Relaxed structures from a DFT study of the etch step COF2(g) → COF (on 1 O) + F (on 1 W) (COF2 breaking its C-F bond) on bare monoclinic WO3(001)

They can include metastable forms and reference structures, such as a clean host or a free molecule. Learned potentials proposed many of the starting structures, and made any amorphous part.

A slab (CF2O97W32), relaxed in r2SCAN+rVV10 with the first 64 atoms held:
132
Lattice="10.4162 0 0 -0.0416 10.4161 0 0 0 30" pbc="T T F"
O 4.424 1.112 6
O 9.318 1.441 6.007
O 9.612 6.32 6
O 4.089 6.649 6.007
W 4.149 1.048 7.661
W 9.277 1.123 7.662
O 8.126 4.812 7.746
O 2.88 4.854 7.699
W 4.048 6.331 7.662
W 9.336 6.256 7.661
O 2.897 10.02 7.746
O 8.067 10.062 7.699
O 2.665 2.281 7.782
O 5.561 5.127 7.781
O 7.852 7.489 7.782
O 0.332 10.335 7.781
O 7.856 2.3 8.171
O 0.109 2.528 8.24
O 5.28 2.561 8.194
O 0.368 5.108 8.168
O 2.628 7.508 8.171
O 5.297 7.737 8.24
O 0.051 7.769 8.194
O 5.555 10.316 8.168
W 1.564 3.659 8.407
W 6.673 3.763 8.408
W 6.751 8.867 8.407
W 1.444 8.971 8.408
O 9.296 0.739 9.964
O 3.805 1.02 9.976
O 4.067 5.947 9.964
O 8.992 6.228 9.976
O 1.916 3.687 10.095
O 6.723 4.072 10.104
O 7.103 8.895 10.095
O 1.494 9.28 10.104
W 4.215 0.994 11.665
W 9.344 1.102 11.664
O 0.459 2.131 11.727
O 5.624 2.179 11.666
O 8.207 2.538 11.728
O 0.05 4.708 11.725
W 9.402 6.202 11.665
W 4.115 6.31 11.664
O 5.646 7.339 11.727
O 0.395 7.387 11.666
O 2.979 7.746 11.728
O 5.237 9.916 11.725
O 3.039 2.491 12.233
O 5.211 4.751 12.222
O 2.626 5.152 12.223
O 8.226 7.699 12.233
O -0.018 9.959 12.222
O 7.813 10.36 12.223
W 1.601 3.622 12.293
W 6.707 3.693 12.293
O 7.883 5.107 12.284
W 6.788 8.83 12.293
W 1.478 8.902 12.293
O 2.654 10.315 12.284
O 4.554 1.029 13.857
O 9.432 1.367 13.868
O 9.741 6.237 13.857
O 4.203 6.575 13.868
O 6.738 3.251 13.976
O 1.201 3.592 13.988
O 1.507 8.461 13.976
O 6.387 8.802 13.987
W 4.144 0.99 15.548
O 3.063 4.719 15.546
W 4.235 6.129 15.548
W 9.331 6.201 15.548
W 9.463 0.924 15.557
O 2.72 2.134 15.607
O 8.317 4.675 15.609
O 5.74 5.084 15.612
O 7.906 7.346 15.6
O 3.088 9.879 15.608
O 8.246 9.934 15.561
O 0.508 10.292 15.633
O 7.971 2.093 16.121
O 5.293 2.49 16.122
O 0.481 5.129 16.117
O 2.737 7.288 16.109
O 0.064 7.7 16.125
O 5.666 10.335 16.12
O 0.137 2.446 16.186
W 6.816 3.514 16.176
W 1.537 3.63 16.174
O 5.316 7.65 16.178
W 1.592 8.717 16.179
W 6.72 8.834 16.176
O 3.822 0.927 17.738
O 4.225 5.741 17.733
O 9.005 6.145 17.733
O 9.448 0.557 17.756
O 1.972 3.624 17.861
O 6.859 3.903 17.871
O 7.131 8.799 17.864
O 1.668 9.075 17.879
W 4.18 0.961 19.425
W 4.292 6.051 19.43
W 9.364 6.176 19.42
W 9.523 0.868 19.459
O 0.517 2.067 19.543
O 5.644 2.077 19.588
O 8.31 2.343 19.584
O 0.149 4.712 19.641
O 0.422 7.277 19.591
O 5.67 7.254 19.64
O 3.097 7.513 19.68
O 5.326 9.914 19.665
O 0.162 9.877 20.011
O 3.093 2.341 20.052
W 1.602 3.585 20.13
O 5.375 4.683 20.066
O 2.813 5.017 20.114
O 8.061 4.978 20.145
O 8.281 7.553 20.05
O 7.984 10.226 20.059
W 6.914 3.478 20.151
W 1.677 8.686 20.163
W 6.792 8.798 20.164
O 2.83 10.177 20.152
O 9.537 1.355 21.817
O 6.89 3.136 21.803
O 1.267 3.455 21.792
O 1.605 8.378 21.823
O 6.527 8.729 21.83
F 1.124 0.78 22.561
C 10.38 1.349 22.658
F 10.23 1.864 23.834

A slab (CF2O97W32), relaxed in r2SCAN+rVV10 with the first 64 atoms held:
132
Lattice="10.4162 0 0 -0.0416 10.4161 0 0 0 30" pbc="T T F"
O 4.424 1.112 6
O 9.318 1.441 6.007
O 9.612 6.32 6
O 4.089 6.649 6.007
W 4.149 1.048 7.661
W 9.277 1.123 7.662
O 8.126 4.812 7.746
O 2.88 4.854 7.699
W 4.048 6.331 7.662
W 9.336 6.256 7.661
O 2.897 10.02 7.746
O 8.067 10.062 7.699
O 2.665 2.281 7.782
O 5.561 5.127 7.781
O 7.852 7.489 7.782
O 0.332 10.335 7.781
O 7.856 2.3 8.171
O 0.109 2.528 8.24
O 5.28 2.561 8.194
O 0.368 5.108 8.168
O 2.628 7.508 8.171
O 5.297 7.737 8.24
O 0.051 7.769 8.194
O 5.555 10.316 8.168
W 1.564 3.659 8.407
W 6.673 3.763 8.408
W 6.751 8.867 8.407
W 1.444 8.971 8.408
O 9.296 0.739 9.964
O 3.805 1.02 9.976
O 4.067 5.947 9.964
O 8.992 6.228 9.976
O 1.916 3.687 10.095
O 6.723 4.072 10.104
O 7.103 8.895 10.095
O 1.494 9.28 10.104
W 4.215 0.994 11.665
W 9.344 1.102 11.664
O 0.459 2.131 11.727
O 5.624 2.179 11.666
O 8.207 2.538 11.728
O 0.05 4.708 11.725
W 9.402 6.202 11.665
W 4.115 6.31 11.664
O 5.646 7.339 11.727
O 0.395 7.387 11.666
O 2.979 7.746 11.728
O 5.237 9.916 11.725
O 3.039 2.491 12.233
O 5.211 4.751 12.222
O 2.626 5.152 12.223
O 8.226 7.699 12.233
O -0.018 9.959 12.222
O 7.813 10.36 12.223
W 1.601 3.622 12.293
W 6.707 3.693 12.293
O 7.883 5.107 12.284
W 6.788 8.83 12.293
W 1.478 8.902 12.293
O 2.654 10.315 12.284
O 4.554 1.029 13.857
O 9.432 1.367 13.868
O 9.741 6.237 13.857
O 4.203 6.575 13.868
O 6.738 3.253 13.977
O 1.202 3.592 13.987
O 1.506 8.462 13.977
O 6.39 8.8 13.988
W 4.146 0.987 15.549
W 4.233 6.131 15.549
W 9.336 6.197 15.549
W 9.463 0.926 15.557
O 2.721 2.134 15.61
O 3.065 4.719 15.551
O 8.319 4.676 15.612
O 5.74 5.086 15.617
O 7.909 7.345 15.611
O 3.089 9.878 15.607
O 8.248 9.934 15.565
O 0.51 10.294 15.633
O 7.97 2.094 16.119
O 5.293 2.49 16.125
O 0.485 5.131 16.113
O 2.736 7.289 16.107
O 0.064 7.702 16.128
O 5.669 10.335 16.119
O 0.136 2.448 16.184
W 6.814 3.516 16.177
W 1.54 3.628 16.177
O 5.315 7.653 16.175
W 1.59 8.719 16.181
W 6.723 8.831 16.178
O 3.823 0.923 17.737
O 4.223 5.754 17.741
O 9.025 6.135 17.747
O 9.454 0.563 17.75
O 1.965 3.624 17.864
O 6.86 3.903 17.874
O 7.125 8.795 17.869
O 1.67 9.075 17.882
W 4.186 0.964 19.423
W 4.281 6.05 19.44
W 9.375 6.173 19.435
W 9.519 0.873 19.453
O 0.513 2.066 19.572
O 5.651 2.074 19.575
O 8.312 2.348 19.577
O 0.429 7.278 19.604
O 0.147 4.71 19.688
O 5.669 7.25 19.666
O 3.099 7.522 19.699
O 5.323 9.91 19.672
O 0.157 9.88 20.009
O 7.979 10.226 20.044
O 3.104 2.344 20.052
W 6.913 3.484 20.147
O 5.374 4.679 20.068
O 2.813 5.02 20.111
O 8.286 7.553 20.06
W 1.604 3.574 20.165
O 8.054 4.981 20.152
W 1.677 8.699 20.17
W 6.789 8.79 20.164
O 2.827 10.187 20.152
O 9.531 1.331 21.82
O 6.893 3.113 21.796
O 1.327 3.466 21.827
O 1.595 8.412 21.835
O 6.544 8.749 21.837
F 9.294 9.744 22.736
C 9.438 0.617 22.766
F 9.431 1.038 23.99

A slab (CF2O97W32), relaxed in r2SCAN+rVV10 with the first 64 atoms held:
132
Lattice="10.4162 0 0 -0.0416 10.4161 0 0 0 30" pbc="T T F"
O 4.424 1.112 6
O 9.318 1.441 6.007
O 9.612 6.32 6
O 4.089 6.649 6.007
W 4.149 1.048 7.661
W 9.277 1.123 7.662
O 8.126 4.812 7.746
O 2.88 4.854 7.699
W 4.048 6.331 7.662
W 9.336 6.256 7.661
O 2.897 10.02 7.746
O 8.067 10.062 7.699
O 2.665 2.281 7.782
O 5.561 5.127 7.781
O 7.852 7.489 7.782
O 0.332 10.335 7.781
O 7.856 2.3 8.171
O 0.109 2.528 8.24
O 5.28 2.561 8.194
O 0.368 5.108 8.168
O 2.628 7.508 8.171
O 5.297 7.737 8.24
O 0.051 7.769 8.194
O 5.555 10.316 8.168
W 1.564 3.659 8.407
W 6.673 3.763 8.408
W 6.751 8.867 8.407
W 1.444 8.971 8.408
O 9.296 0.739 9.964
O 3.805 1.02 9.976
O 4.067 5.947 9.964
O 8.992 6.228 9.976
O 1.916 3.687 10.095
O 6.723 4.072 10.104
O 7.103 8.895 10.095
O 1.494 9.28 10.104
W 4.215 0.994 11.665
W 9.344 1.102 11.664
O 0.459 2.131 11.727
O 5.624 2.179 11.666
O 8.207 2.538 11.728
O 0.05 4.708 11.725
W 9.402 6.202 11.665
W 4.115 6.31 11.664
O 5.646 7.339 11.727
O 0.395 7.387 11.666
O 2.979 7.746 11.728
O 5.237 9.916 11.725
O 3.039 2.491 12.233
O 5.211 4.751 12.222
O 2.626 5.152 12.223
O 8.226 7.699 12.233
O -0.018 9.959 12.222
O 7.813 10.36 12.223
W 1.601 3.622 12.293
W 6.707 3.693 12.293
O 7.883 5.107 12.284
W 6.788 8.83 12.293
W 1.478 8.902 12.293
O 2.654 10.315 12.284
O 4.554 1.029 13.857
O 9.432 1.367 13.868
O 9.741 6.237 13.857
O 4.203 6.575 13.868
O 6.739 3.252 13.976
O 1.201 3.593 13.987
O 1.507 8.461 13.976
O 6.39 8.801 13.988
W 4.145 0.99 15.548
O 3.065 4.72 15.55
W 4.236 6.129 15.548
W 9.336 6.2 15.549
W 9.466 0.924 15.557
O 2.72 2.135 15.607
O 8.319 4.677 15.612
O 5.74 5.084 15.613
O 7.908 7.345 15.607
O 3.088 9.879 15.607
O 8.247 9.934 15.565
O 0.511 10.294 15.628
O 7.972 2.094 16.123
O 5.295 2.489 16.122
O 0.484 5.132 16.114
O 2.736 7.289 16.11
O 0.064 7.703 16.125
O 5.667 10.333 16.12
O 0.136 2.448 16.184
W 6.818 3.514 16.176
W 1.538 3.63 16.177
O 5.315 7.651 16.175
W 1.593 8.718 16.18
W 6.721 8.833 16.177
O 9.46 0.557 17.75
O 3.819 0.926 17.734
O 4.226 5.751 17.739
O 9.021 6.139 17.743
O 1.966 3.625 17.863
O 6.859 3.905 17.872
O 7.126 8.793 17.867
O 1.667 9.077 17.88
W 4.183 0.966 19.42
W 4.282 6.049 19.438
W 9.372 6.177 19.431
W 9.521 0.872 19.452
O 0.512 2.069 19.569
O 5.649 2.075 19.571
O 8.311 2.347 19.566
O 0.428 7.28 19.599
O 0.148 4.713 19.684
O 5.669 7.251 19.665
O 3.099 7.522 19.692
O 5.324 9.913 19.667
O 0.159 9.882 20.014
O 7.981 10.226 20.043
O 3.102 2.345 20.051
W 6.915 3.482 20.141
O 5.376 4.68 20.067
O 2.814 5.021 20.111
O 8.056 4.979 20.148
O 8.285 7.554 20.058
W 1.602 3.577 20.163
W 1.678 8.698 20.168
W 6.787 8.793 20.161
O 2.828 10.187 20.15
O 9.512 1.351 21.813
O 6.897 3.108 21.791
O 1.323 3.469 21.825
O 1.6 8.406 21.832
O 6.542 8.754 21.834
C 9.384 0.651 22.766
F 9.287 9.774 22.754
F 9.285 1.093 23.978
